Relaxed surfaces of Ba3InAs3 (Pnma)

Miller indices refer to the conventional cell with roughly a = 13.7 Å, b = 4.6 Å, c = 14.7 Å. A slab's termination, or an adsorbate's site, needn't be the most stable one. Unless it was free, the lattice is the bulk crystal's, which may come from another functional.

A (100) slab (12 As, 12 Ba and 4 In atoms), relaxed in r2SCAN:
28
Lattice="4.6354 0 0 0 14.5653 0 0 0 29.3718" pbc="T T F"
As 3.477 9.222 7.973
Ba 1.159 11.53 7.978
Ba 1.159 7.303 9.145
As 3.477 12.943 9.927
Ba 3.477 1.632 10.22
In 3.477 10.269 10.415
As 3.477 5.023 10.502
As 1.159 9.46 11.778
In 1.159 4.348 11.915
Ba 1.159 12.961 12.268
As 1.159 1.682 12.37
Ba 3.477 7.223 12.975
Ba 3.477 2.951 14.32
As 1.159 5.409 14.429
As 3.477 12.692 14.943
Ba 1.159 10.234 15.052
Ba 1.159 14.506 16.397
As 3.477 8.965 17.001
Ba 3.477 5.678 17.104
In 3.477 11.631 17.457
As 3.477 2.178 17.594
As 1.159 12.305 18.87
In 1.159 2.987 18.956
Ba 1.159 8.915 19.152
As 1.159 5.66 19.445
Ba 3.477 0.021 20.227
As 1.159 1.939 21.398
Ba 3.477 4.247 21.393

A (001) slab (12 As, 12 Ba and 4 In atoms), relaxed in r2SCAN:
28
Lattice="4.6354 0 0 0 14.111 0 0 0 30.2569" pbc="T T F"
Ba 1.159 5.342 8.095
As 3.477 13.042 9.496
Ba 1.159 1.096 9.641
As 3.477 3.872 9.593
As 1.159 7.646 10.119
Ba 1.159 10.938 10.521
In 3.477 6.392 10.862
In 3.477 13.367 12.12
Ba 1.159 4.005 12.232
As 1.159 0.677 12.967
As 3.477 10.848 13.138
As 3.477 5.832 13.472
Ba 1.159 8.248 13.558
Ba 1.159 12.222 14.998
Ba 3.477 1.889 15.259
Ba 3.477 5.863 16.699
As 1.159 8.279 16.785
As 1.159 3.263 17.119
As 3.477 13.434 17.29
Ba 3.477 10.106 18.025
In 1.159 0.744 18.137
In 1.159 7.719 19.395
Ba 3.477 3.174 19.736
As 3.477 6.465 20.138
Ba 3.477 13.015 20.616
As 1.159 10.239 20.664
As 1.159 1.069 20.761
Ba 3.477 8.769 22.162
